Relaxed structures: amorphous SiO2/HfO2 with an oxide layer of 75% Ce and 25% Nd

Each slab has the added oxide between SiO2 below and HfO2 above. Learned potentials melted, quenched and relaxed it. DFT then relaxed only its middle, for up to 12 steps.

A slab (Ce6Hf24Nd2O111Si24), relaxed in r2SCAN:
167
Lattice="10.5 0 0 0 10.5 0 0 0 30" pbc="T T F"
O 0.204 5.249 5.417
O 2.096 7.242 5.55
O 9.776 2.42 5.672
O 7.091 1.838 5.817
O 10 7.893 5.772
O 7.37 8.236 5.755
O 4.869 7.239 5.886
O 8.949 10.359 5.881
Si 0.604 6.722 6.037
Si 8.625 1.405 6.303
Si 10.411 3.842 6.254
O 4.255 3.054 6.422
Si 3.409 7.758 6.395
Si 8.78 8.806 6.354
O 3.461 9.398 6.419
Si 6.324 7.329 6.608
Si 5.748 2.313 6.705
O 1.421 3.504 6.837
O 7.015 5.874 6.797
O 5.224 0.851 7.226
O 9.135 4.276 7.166
Si 2.862 2.906 7.343
O 2.651 1.291 7.413
Si 3.783 0.12 7.45
O 6.499 3.457 7.577
Si 7.624 4.631 7.621
O 0.657 6.54 7.655
O 8.755 1.414 7.947
O 3.221 7.095 7.873
O 8.639 8.682 8.002
O 6.136 8.044 8.071
Si 1.826 6.92 8.696
O 3.176 3.6 8.802
O 3.758 9.966 8.911
Si 7.291 8.768 8.961
O 7.843 4.937 9.185
O 7.026 10.352 9.209
Si 8.248 0.957 9.413
O 1.184 8.181 9.446
O 2.205 5.805 9.799
O 7.774 2.342 10.114
Si 2.675 4.314 10.145
O 9.411 0.248 10.264
O 7.406 7.954 10.348
Si 7.92 3.914 10.46
Si 3.987 10.137 10.531
O 1.396 3.652 10.907
O 5.172 9.096 10.895
Ce 10.454 8.994 10.961
O 3.957 4.196 11.147
O 5.232 6.51 11.139
O 4.223 1.049 11.251
O 9.304 4.179 11.277
O 2.625 9.517 11.265
O 6.632 4.246 11.371
Si 6.106 7.888 11.365
Si 5.263 5.008 11.727
Si 0.287 4.338 11.896
O 0.653 5.899 12.163
O 9.265 8.176 12.25
O 6.481 7.865 12.912
Si 2.484 9.397 12.889
O 1.28 8.275 13.006
O 1.665 0.314 13.23
Nd 4.427 2.261 13.167
O 0.401 3.603 13.338
O 5.051 4.86 13.312
Si 1.128 6.701 13.52
O 6.605 1.966 13.643
O 3.804 9.024 13.668
O 2.591 6.29 14.028
O 9.583 10.419 14.234
Ce 4.674 6.958 14.303
Nd 8.42 8.099 14.354
Si 0.616 0.342 14.498
O 10.468 6.54 14.636
O 2.747 3.211 14.691
Si 1.14 3.345 14.759
Ce 7.737 1.24 15.083
O 6.736 6.561 15.143
O 6.858 9.704 15.129
O 0.57 1.835 15.177
O 1.397 9.891 15.535
O 4.519 1.289 15.636
O 0.564 4.204 16
O 4.518 5.308 16.301
O 4.31 7.976 16.311
O 6.316 3.347 16.48
O 10.158 8.215 16.465
O 8.722 2.56 16.731
Hf 6.576 5.362 16.67
Ce 5.297 9.941 16.66
Ce 4.066 3.052 16.776
Hf 0.062 6.161 16.768
Si 0.669 9.386 16.909
O 8.556 5.687 17.08
O 7.03 0.656 17.212
O 1.913 6.114 17.508
O 0 0.182 17.603
Ce 0.099 2.34 17.68
Hf 3.774 6.611 17.761
O 1.949 8.918 17.804
O 2.31 2.8 18.09
O 6.06 6.754 18.135
Hf 7.261 2.415 18.213
O 5.237 2.064 18.597
O 10.017 6.97 18.673
O 4.869 9.68 18.819
O 0.229 4.248 18.923
O 6.962 4.39 18.855
O 4.024 4.868 18.946
Hf 8.047 6.273 19.076
O 8.933 2.36 19.405
Hf 2.73 9.247 19.551
O 3.788 7.524 19.65
O 7.729 8.065 19.711
Hf 2.271 4.01 19.774
Hf 5.79 8.012 20.169
O 3.101 0.487 20.252
Hf 4.964 0.956 20.397
Hf 5.418 4.197 20.381
Hf 0.062 7.27 20.514
Hf 9.763 3.752 20.603
O 3.781 3.02 20.666
O 9.077 5.677 20.709
O 1.156 8.955 20.702
O 1.393 5.869 20.831
O 6.433 2.506 20.874
O 1.031 2.829 20.888
O 6.246 6.05 20.854
O 6.1 9.775 20.986
O 5.142 0.771 22.576
O 10.393 0.772 22.575
O 5.142 4.271 22.578
O 10.393 4.27 22.572
O 5.142 7.77 22.574
O 10.392 7.777 22.574
O 2.421 0.775 22.769
O 7.671 0.769 22.775
O 2.421 4.274 22.771
O 7.669 4.268 22.771
O 2.42 7.776 22.767
O 7.67 7.772 22.773
Hf 1.307 2.524 23.058
Hf 6.555 2.518 23.061
Hf 1.306 6.026 23.055
Hf 6.556 6.02 23.06
Hf 1.303 9.525 23.055
Hf 6.556 9.521 23.061
Hf 3.89 0.772 24.161
Hf 9.143 0.77 24.163
Hf 3.892 4.273 24.162
Hf 9.143 4.269 24.158
Hf 3.89 7.774 24.158
Hf 9.143 7.773 24.161
O 5.187 2.521 24.535
O 10.438 2.524 24.531
O 5.189 6.025 24.534
O 10.439 6.025 24.528
O 5.181 9.521 24.528
O 10.434 9.525 24.53
O 2.745 2.525 24.587
O 7.996 2.521 24.588
O 2.746 6.026 24.582
O 7.998 6.02 24.583
O 2.739 9.525 24.585
O 7.991 9.521 24.593

A slab (Ce6Hf24Nd2O111Si24), relaxed in r2SCAN:
167
Lattice="10.5 0 0 0 10.5 0 0 0 30" pbc="T T F"
O 7.592 0.254 5.469
O 5.003 0.852 5.46
O 8.409 8.034 5.474
O 2.281 0.068 5.746
O 10.147 10.115 5.695
O 7.334 5.437 5.847
O 4.732 4.597 5.909
O 6.743 2.852 6.015
Si 8.635 9.6 5.997
Si 6.46 1.243 6.13
O 3.147 2.494 6.213
O 2.041 4.934 6.183
Si 3.574 0.929 6.258
O 9.927 5.965 6.28
Si 8.407 6.592 6.305
Si 6.264 4.363 6.465
Si 3.355 4.049 6.598
Si 0.918 10.482 6.644
Si 0.693 5.272 7.051
O 0.814 1.424 7.366
O 8.428 9.501 7.606
O 3.861 0.274 7.734
O 6.341 0.931 7.722
O 0.218 3.897 7.715
O 7.872 6.981 7.797
O 0.94 9.397 7.848
O 5.873 8.886 7.913
O 6.105 4.55 8.096
O 3.555 4.084 8.223
O 1.153 6.205 8.278
Si 7.405 8.448 8.302
Si 5.293 10.36 8.374
Si 0.314 2.493 8.456
O 9.287 2.164 8.85
Si 4.897 4.13 9.137
Si 0.774 9.142 9.441
O 1.274 2.504 9.755
O 5.06 2.662 9.802
Si 1.449 6.368 9.873
O 1.792 7.977 9.93
O 7.335 8.57 9.899
O 5.251 0.073 9.972
O 9.832 8.687 9.974
O 1.292 10.446 10.238
O 5.055 5.231 10.315
Si 8.777 2.382 10.408
O 0.2 5.714 10.634
O 2.694 5.758 10.634
Si 5.729 1.519 10.71
O 7.338 1.683 10.676
O 8.718 3.973 10.732
Si 1.001 1.398 10.928
Si 8.55 8.314 10.934
O 9.927 1.622 11.319
O 8.496 6.711 11.276
Si 9.346 5.317 11.426
Si 3.986 5.452 11.548
Ce 3.639 9.612 11.807
O 5.107 1.199 12.149
O 2.091 1.431 12.062
O 3.83 4.065 12.305
O 8.421 9.081 12.32
O 4.278 6.738 12.516
O 2.109 8.749 12.605
O 9.472 5.091 13.002
O 5.274 8.998 12.998
Ce 3.465 2.386 13.595
O 6.604 6.659 13.698
Si 5.219 7.473 13.739
O 8.199 1.769 13.9
Ce 8.608 7.46 14.01
Ce 6.876 0.362 14.141
O 2.801 0.011 14.615
Hf 1.744 8.593 14.623
O 10.321 8.59 14.694
O 5.101 1.863 14.756
Nd 9.277 3.634 14.783
O 1.072 2.977 14.904
O 3.428 4.092 15.033
O 2.138 6.753 15.096
O 7.383 8.87 15.081
O 4.656 7.808 15.216
O 9.263 5.95 15.627
O 7.14 3.937 15.765
Si 2.169 3.546 15.939
O 6.758 0.581 16.378
Ce 5.382 3.52 16.461
Hf 2.96 0.315 16.615
O 2.068 8.913 16.629
O 9.464 0.509 16.749
O 3.011 2.326 16.663
O 1.502 4.558 17.005
Hf 2.616 6.737 16.987
O 4.255 5.425 17.162
Si 9.568 6.297 17.158
Nd 6.116 8.566 17.179
Si 8.01 0.766 17.403
O 0.529 6.972 17.442
O 4.39 10.205 17.78
O 8.571 7.375 17.884
Ce 10.464 9.347 17.917
O 1.549 0.578 18.048
O 9.377 4.965 18.1
O 7.835 2.148 18.209
O 4.127 7.655 18.246
O 7.852 9.94 18.397
O 5.13 3.661 18.741
Hf 0.765 4.317 18.953
O 2.414 5.809 19.115
Hf 4.593 5.635 19.199
O 6.472 6.235 19.251
O 2.304 2.953 19.384
O 1.739 8.611 19.435
O 10.304 2.702 19.642
Hf 3.815 9.258 19.621
O 10.302 10.258 19.716
Hf 8.358 6.121 19.807
Hf 1.187 1.262 19.861
O 5.768 9.138 19.914
Hf 7.746 2.522 20.182
Hf 4.218 2.631 20.217
O 0.075 5.807 20.179
O 5.965 1.716 20.305
Hf 7.579 9.619 20.417
Hf 1.668 6.978 20.517
O 3.216 0.719 20.565
O 8.271 4.382 20.769
O 8.58 7.916 20.763
O 8.467 0.871 20.925
O 4.011 4.49 20.886
O 3.602 7.631 20.872
O 2.083 2.631 22.507
O 7.331 2.635 22.518
O 2.08 6.135 22.511
O 7.327 6.137 22.524
O 2.078 9.626 22.507
O 7.325 9.63 22.52
O 4.611 2.63 22.708
O 9.858 2.632 22.712
O 4.61 6.131 22.705
O 9.856 6.132 22.712
O 4.607 9.628 22.713
O 9.854 9.628 22.716
Hf 3.498 0.879 22.99
Hf 8.746 0.88 23.002
Hf 3.496 4.38 22.99
Hf 8.744 4.381 23.005
Hf 3.493 7.879 22.993
Hf 8.74 7.88 23.006
Hf 0.836 2.628 24.095
Hf 6.081 2.629 24.102
Hf 0.831 6.129 24.098
Hf 6.075 6.129 24.105
Hf 0.834 9.626 24.097
Hf 6.079 9.628 24.105
O 2.129 0.877 24.461
O 4.934 0.881 24.524
O 7.376 0.882 24.473
O 10.189 0.88 24.524
O 2.129 4.376 24.464
O 4.933 4.382 24.521
O 7.375 4.377 24.479
O 10.188 4.382 24.526
O 2.129 7.882 24.471
O 4.932 7.876 24.524
O 7.376 7.884 24.485
O 10.187 7.877 24.529

A slab (Ce6Hf24Nd2O111Si24), relaxed in r2SCAN:
167
Lattice="10.5 0 0 0 10.5 0 0 0 30" pbc="T T F"
O 1.678 7.81 5.408
O 2.26 10.498 5.641
O 1.025 2.388 5.85
O 1.518 5.007 5.905
O 9.948 6.637 5.873
O 4.038 8.484 6.06
O 7.526 5.428 6.179
Si 1.042 6.544 6.189
Si 2.509 8.99 6.166
Si 2.102 1.363 6.516
O 3.497 2.172 6.506
O 5.216 6.1 6.54
O 5.747 3.474 6.58
Si 0.705 3.779 6.625
O 9.637 4.157 6.599
O 5.687 0.768 6.666
Si 9.001 5.64 6.727
Si 6.244 4.941 7.026
Si 4.978 2.168 7.12
Si 4.938 7.596 7.068
O 6.199 8.6 7.34
O 2.074 9.091 7.718
O 1.365 6.654 7.788
Si 6.011 10.142 7.807
O 1.629 1.094 8.064
O 0.963 3.523 8.227
O 8.922 6.267 8.219
O 4.189 7.248 8.436
O 7.383 0.137 8.475
O 9.574 1.588 8.524
O 6.573 4.87 8.633
Si 1.471 7.997 8.714
O 4.911 2.234 8.763
O 4.709 10.22 8.833
Si 0.591 2.062 8.867
O 10.448 8.305 9.141
Si 8.236 1.189 9.343
Si 9.711 6.784 9.55
O 7.429 2.569 9.605
Si 4.584 1.021 9.832
Si 6.721 3.98 10.002
Si 3.878 7.434 10.019
O 2.293 7.766 10.055
O 0.156 5.505 10.218
O 0.61 2.545 10.439
O 3.166 1.136 10.555
O 4.193 6.017 10.612
O 8.607 7.213 10.634
O 8.788 0.559 10.728
O 5.297 3.762 10.804
O 5.698 0.883 11.04
Si 0.862 4.204 10.999
O 2.497 4.156 10.953
O 7.753 4.784 10.955
O 4.477 8.539 11.058
Si 4.011 4.626 11.368
Si 7.878 6.219 11.726
Ce 1.704 0.931 12.11
O 6.402 6.709 12.123
Si 8.629 1.008 12.266
O 8.032 2.516 12.403
O 2.361 9.465 12.442
O 0.353 3.968 12.514
Si 3.852 8.855 12.534
Si 5.901 0.61 12.625
O 7.428 0.014 12.853
O 10.038 0.873 13.032
O 4.138 4.8 12.955
O 8.758 6.362 13.065
O 4.75 10.115 13.173
O 5.799 1.964 13.562
O 3.997 7.675 13.622
O 2.134 2.015 13.772
Si 7.161 2.937 13.752
Hf 5.456 6.09 13.775
O 6.803 4.466 13.962
Ce 8.629 8.245 14.196
Ce 0.029 2.965 14.457
O 0.12 7.773 14.599
O 6.448 7.955 14.641
O 8.176 2.411 14.91
Nd 3.772 1.762 15.614
Ce 4.703 8.766 15.746
O 0.185 4.613 15.828
O 5.428 5.844 15.78
O 5.497 0.26 15.946
O 8.391 9.799 15.918
O 2.788 10.152 15.925
O 8.69 6.948 16.111
O 0.724 1.79 16.184
Hf 0.307 6.703 16.26
O 5.668 3.006 16.554
O 2.267 6.762 16.633
Ce 7.156 5.19 16.758
Ce 7.265 1.292 16.905
Hf 1.143 10.363 17.14
O 0.121 8.66 17.19
O 8.299 3.28 17.489
O 4.509 7.662 17.534
Hf 8.421 8.54 17.524
O 3.305 2.116 17.86
Si 3.29 6.652 17.871
Nd 0.009 3.392 17.956
O 7.14 7.092 18.109
O 3.514 5.059 18.247
O 7.108 9.934 18.232
O 10.214 5.98 18.288
O 10.286 0.762 18.474
Hf 5.012 3.286 18.483
O 6.207 4.87 18.745
O 2.405 10.161 18.732
O 6.093 1.652 18.892
O 2.746 7.202 19.319
O 9.088 8.59 19.442
O 1.523 3.333 19.683
Hf 2.716 1.684 19.785
Hf 6.287 6.634 19.927
O 5.482 8.501 20.048
Hf 10.022 6.856 20.08
Hf 6.237 10.369 20.054
O 4.013 3.178 20.246
Hf 9.955 10.234 20.234
Hf 2.809 4.929 20.267
Hf 2.756 8.999 20.327
O 0.824 8.56 20.5
O 4.257 0.389 20.605
O 8.105 0.445 20.709
O 8.139 6.292 20.689
O 1.221 0.657 20.787
O 1.072 5.826 20.803
O 4.569 5.9 20.767
O 2.82 4.564 22.385
O 6.323 4.564 22.387
O 9.823 4.565 22.389
O 2.822 9.814 22.374
O 6.319 9.816 22.375
O 9.823 9.819 22.373
O 2.821 1.84 22.569
O 6.322 1.84 22.573
O 9.822 1.845 22.57
O 2.822 7.088 22.58
O 6.323 7.088 22.578
O 9.822 7.091 22.569
Hf 1.071 0.725 22.856
Hf 4.57 0.724 22.855
Hf 8.072 0.727 22.855
Hf 1.071 5.973 22.869
Hf 4.572 5.974 22.87
Hf 8.073 5.973 22.871
Hf 2.822 3.306 23.965
Hf 6.322 3.306 23.967
Hf 9.822 3.307 23.968
Hf 2.822 8.562 23.961
Hf 6.323 8.563 23.961
Hf 9.823 8.561 23.956
O 1.073 4.599 24.341
O 4.571 4.599 24.34
O 8.071 4.599 24.343
O 1.071 9.852 24.327
O 4.57 9.853 24.328
O 8.068 9.852 24.324
O 1.072 2.157 24.387
O 4.57 2.157 24.385
O 8.072 2.157 24.389
O 1.067 7.412 24.391
O 4.572 7.412 24.394
O 8.076 7.413 24.391

A slab (Ce6Hf24Nd2O111Si24), relaxed in r2SCAN:
167
Lattice="10.5 0 0 0 10.5 0 0 0 29" pbc="T T F"
O 0.426 2.668 5.001
O 3.056 2.138 5.123
O 5.72 2.302 5.066
O 8.345 2.953 5.154
O 6.562 4.777 5.632
Si 6.883 3.196 5.761
Si 4.426 1.811 5.914
Si 9.728 3.36 5.862
Si 1.737 2.535 5.957
O 10.031 4.957 5.987
O 4.343 6.039 5.956
O 3.531 8.483 6.034
O 1.696 6.511 6.135
O 4.562 0.267 6.29
Si 3.181 6.99 6.536
O 1.871 3.975 6.725
Si 5.746 5.693 6.681
Si 0.891 5.282 6.827
O 1.403 1.349 7.033
O 6.633 6.939 7.169
Si 4.098 9.515 7.157
O 4.299 2.592 7.337
O 6.863 2.815 7.356
O 9.836 2.84 7.416
O 9.449 0.381 7.891
Si 0.095 1.511 7.988
O 5.412 4.876 8.042
O 5.341 8.984 8.046
Si 5.512 3.273 8.156
O 3.284 7.019 8.171
O 7.892 8.933 8.218
O 2.936 9.624 8.309
O 0.522 5.616 8.365
Si 6.588 8.017 8.373
Si 8.645 10.098 9.041
Si 2.77 8.233 9.147
O 1.21 7.958 9.357
O 0.414 1.693 9.531
O 5.517 2.809 9.685
Si 0.635 6.492 9.739
O 7.562 0.524 9.846
O 6.427 7.234 9.774
O 9.645 9.53 10.177
O 2.218 3.305 10.535
O 9.763 6.887 10.519
O 3.517 8.162 10.565
Si 1.224 2.08 10.841
O 1.642 5.808 10.805
O 4.162 4.776 10.974
Si 4.952 3.398 11.082
O 2.123 0.769 11.225
Si 9.484 8.336 11.278
Si 2.561 4.643 11.44
Si 6.779 7.185 11.353
O 7.861 8.355 11.603
Ce 6.826 0.923 11.758
O 4.365 2.057 11.791
O 7.376 5.767 11.845
O 4.545 10.1 11.879
O 0.217 2.592 11.968
O 6.266 3.45 12.011
Si 4.125 8.475 12.021
Si 3.426 0.791 12.156
O 5.47 7.596 12.215
O 10.235 8.636 12.637
O 8.49 3.401 12.827
Si 7.262 4.472 12.822
O 2.585 4.439 13
O 7.564 0.249 13.306
O 3.175 8.368 13.28
Si 9.971 2.922 13.368
O 2.978 0.82 13.661
O 10.038 1.535 14.207
O 6.676 4.846 14.251
O 10.466 4.088 14.365
Ce 9.493 9.641 14.568
O 8.455 7.653 15.106
Si 3.343 1.209 15.21
O 4.609 2.232 15.238
Nd 2.965 4.365 15.28
O 2.166 6.513 15.316
Hf 2.849 8.33 15.257
O 0.844 8.843 15.452
O 2.075 2.087 15.702
Nd 10.34 6.3 15.709
O 4.801 7.801 15.804
O 3.621 10.287 15.91
O 8.322 2.511 16.016
Ce 6.607 6.805 15.97
Ce 6.496 3.241 16.065
Ce 10.442 2.548 16.309
O 8.646 10.265 16.306
O 5.015 4.868 16.475
O 8.162 5.213 16.531
O 1.088 4.482 16.651
O 6.554 1.026 17.979
O 10.3 1.076 18.058
O 10.115 6.233 18.145
O 6.716 8.858 18.081
Ce 4.745 10.203 18.136
O 6.503 6.243 18.247
O 2.816 8.825 18.151
O 2.897 0.928 18.251
O 3.094 3.65 18.342
O 6.572 3.691 18.312
O 3.036 6.129 18.275
Hf 8.3 10.205 18.302
O 9.956 3.656 18.368
O 10.072 9.024 18.359
Hf 1.358 4.958 18.643
Hf 4.746 4.997 18.628
Hf 8.322 5.019 18.59
Hf 1.291 10.207 18.685
O 8.333 1.151 19.814
Hf 3.065 2.27 19.812
Hf 6.561 2.261 19.779
Hf 3.041 7.557 19.776
Hf 10.04 7.601 19.791
Hf 6.551 7.654 19.785
O 4.827 1.184 19.894
Hf 10.043 2.282 19.852
O 8.317 6.462 19.997
O 4.799 6.45 20.063
O 1.271 6.462 20.061
O 4.798 8.951 20.103
O 1.265 1.136 20.153
O 1.284 3.679 20.246
O 8.247 8.981 20.201
O 4.834 3.693 20.255
O 8.272 3.685 20.268
O 1.324 8.962 20.283
O 3.045 2.56 21.919
O 6.552 2.558 21.922
O 10.042 2.56 21.922
O 3.043 7.812 21.912
O 6.547 7.807 21.914
O 10.042 7.812 21.911
O 3.042 5.085 22.115
O 6.545 5.084 22.114
O 10.04 5.086 22.114
O 3.046 10.338 22.108
O 6.545 10.335 22.103
O 10.042 10.338 22.106
Hf 1.29 3.971 22.404
Hf 4.793 3.973 22.406
Hf 8.292 3.967 22.409
Hf 1.292 9.224 22.392
Hf 4.794 9.221 22.395
Hf 8.293 9.218 22.392
Hf 3.045 1.307 23.501
Hf 6.546 1.3 23.501
Hf 10.042 1.303 23.501
Hf 3.041 6.56 23.498
Hf 6.543 6.557 23.5
Hf 10.041 6.559 23.498
O 1.293 0.157 23.92
O 4.798 0.156 23.924
O 8.291 0.152 23.922
O 1.295 2.598 23.876
O 4.792 2.599 23.875
O 8.294 2.595 23.884
O 1.29 5.41 23.928
O 4.793 5.412 23.928
O 8.29 5.408 23.931
O 1.29 7.851 23.864
O 4.789 7.853 23.87
O 8.293 7.85 23.87

A slab (Ce6Hf24Nd2O111Si24), relaxed in r2SCAN:
167
Lattice="10.5 0 0 0 10.5 0 0 0 30" pbc="T T F"
O 8.34 2.939 5.359
O 9.342 5.638 5.599
O 2.795 9.296 5.79
O 4.373 0.968 5.947
O 0.24 7.899 5.923
O 0.444 3.66 5.957
Si 9.357 4.074 6.045
O 2.63 5.498 6.064
O 7.881 7.636 6.32
O 5.598 9.187 6.37
O 5.832 3.13 6.488
Si 9.432 7.019 6.466
Si 4.148 9.952 6.495
O 2.979 3.093 6.564
Si 1.805 4.212 6.689
O 5.072 6.774 6.657
Si 1.552 8.604 6.662
Si 4.413 2.364 6.796
Si 7.42 2.819 6.768
Si 6.339 7.835 6.934
Si 3.541 6.37 7.112
O 8.438 3.956 7.443
O 2.469 7.542 7.527
O 0.802 9.751 7.526
O 7.462 1.465 7.701
O 9.897 6.681 8.007
O 1.189 4.68 8.146
O 3.784 10.035 8.087
O 4.423 2.023 8.384
O 3.766 5.393 8.387
O 6.7 7.83 8.511
Si 0.62 0.262 8.765
O 9.77 1.144 8.752
O 1.883 1.278 8.765
Si 3.447 0.871 8.949
Si 0.252 5.694 9.007
Si 8.202 1.289 9.155
O 7.489 0.037 9.84
Si 4.279 5.772 9.898
O 0.977 6.848 9.904
O 9.944 4.692 9.985
Si 6.684 7.351 10.003
O 0.634 9.649 10.029
O 8.186 2.608 10.099
O 5.898 5.941 10.075
O 3.795 7.319 10.223
O 3.671 0.607 10.529
O 8.226 7.35 10.472
Si 0.796 8.211 10.755
O 6.058 8.588 10.874
Si 9.065 3.703 10.96
O 3.759 4.689 10.985
Si 6.843 9.993 11.219
O 8.002 4.71 11.683
Si 3.611 7.889 11.74
O 2.004 8.153 11.835
O 5.878 0.555 11.911
O 10.174 7.943 11.914
Si 8.573 8.009 11.92
Si 4.243 0.394 12.056
O 9.912 2.973 12.133
O 8.1 9.538 12.143
O 4.096 9.274 12.384
Si 3.548 4.937 12.607
O 3.904 6.596 12.687
O 1.976 4.691 13.004
O 7.871 7.084 13.008
Si 8.106 5.458 13.108
O 3.634 1.242 13.238
O 4.45 4.269 13.723
O 9.631 5.367 13.697
Ce 1.124 6.637 13.789
O 7.024 4.943 14.123
Ce 10.488 3.278 14.285
O 0.379 8.434 14.597
O 5.525 8.374 14.829
O 2.868 6.881 15.007
Nd 3.586 2.551 15.23
Ce 5.553 6.081 15.232
O 1.187 2.444 15.748
O 8.914 3.476 15.711
O 0.744 5.489 15.738
Ce 3.826 9.068 15.758
O 7.482 0.79 15.913
O 7.36 7.096 16.001
Si 0.423 8.858 16.163
O 0.219 10.442 16.232
O 3.4 0.489 16.276
Ce 7.373 9.258 16.37
O 3.529 4.566 16.578
O 6.574 4.571 16.674
Nd 9.007 5.717 16.663
Hf 7.452 2.563 16.841
O 1.782 8.288 16.847
Hf 2.304 6.181 16.934
O 9.684 8.108 16.906
O 5.298 2.189 16.964
O 4.431 7.134 17.052
O 5.451 9.633 17.341
Hf 0.484 1.25 17.683
O 9.121 1.976 17.97
Hf 4.331 0.842 18.279
Ce 5.048 4.222 18.304
O 2.303 1.644 18.363
O 0.649 6.249 18.525
O 8.158 9.442 18.583
O 8.455 6.52 18.724
O 7.108 3.143 18.829
O 3.162 6.164 18.831
O 3.367 9.478 18.846
O 0.456 10.114 18.982
Hf 4.513 7.754 19.062
Hf 9.715 8.12 19.053
O 4.185 2.702 19.409
O 5.625 5.877 19.548
O 5.725 0.486 19.664
O 0.32 2.775 19.695
Hf 8.771 2.727 19.947
Hf 2.244 2.65 20.245
O 6.079 8.164 20.194
Hf 1.787 6.273 20.281
Hf 1.951 9.612 20.284
Hf 7.163 9.897 20.285
Hf 7.359 6.329 20.364
O 0.66 8.003 20.484
O 8.464 0.964 20.802
O 2.7 4.518 20.818
O 8.456 4.577 20.802
O 3.172 7.84 20.754
O 8.526 8.028 20.812
O 2.846 0.85 20.873
O 1.901 2.726 22.471
O 7.153 2.725 22.462
O 1.903 6.225 22.473
O 7.154 6.225 22.461
O 1.901 9.727 22.472
O 7.152 9.726 22.462
O 4.427 2.721 22.667
O 9.68 2.723 22.662
O 4.428 6.22 22.665
O 9.681 6.223 22.66
O 4.427 9.721 22.667
O 9.679 9.721 22.663
Hf 8.566 0.972 22.947
Hf 8.566 4.472 22.946
Hf 8.567 7.971 22.946
Hf 3.314 0.972 22.959
Hf 3.314 4.471 22.958
Hf 3.315 7.971 22.957
Hf 5.903 2.72 24.049
Hf 5.903 6.22 24.048
Hf 5.903 9.72 24.049
Hf 0.649 2.721 24.054
Hf 0.649 6.221 24.054
Hf 0.649 9.72 24.055
O 1.944 0.975 24.431
O 7.196 0.974 24.419
O 1.943 4.471 24.43
O 7.196 4.473 24.417
O 1.944 7.973 24.428
O 7.195 7.973 24.416
O 4.757 0.97 24.48
O 10.003 0.971 24.475
O 4.756 4.471 24.479
O 10.002 4.472 24.476
O 4.756 7.97 24.48
O 10.002 7.97 24.476
